Relaxed surfaces of BiOBr (P4/nmm)

Miller indices refer to the conventional cell with roughly a = 3.9 Å, c = 8.4 Å. A slab's termination, or an adsorbate's site, needn't be the most stable one. Unless it was free, the lattice is the bulk crystal's, which may come from another functional.

A (001) slab (4 Bi, 4 Br and 4 O atoms), relaxed in r2SCAN:
12
Lattice="3.9252 0 0 0 3.9252 0 0 0 28.6602" pbc="T T F"
Br 2.944 2.944 7.219
Bi 0.981 0.981 8.816
O 2.944 0.981 10.063
O 0.981 2.944 10.063
Bi 2.944 2.944 11.31
Br 0.981 0.981 12.893
Br 2.944 2.944 15.767
Bi 0.981 0.981 17.351
O 2.944 0.981 18.597
O 0.981 2.944 18.597
Bi 2.944 2.944 19.845
Br 0.981 0.981 21.441
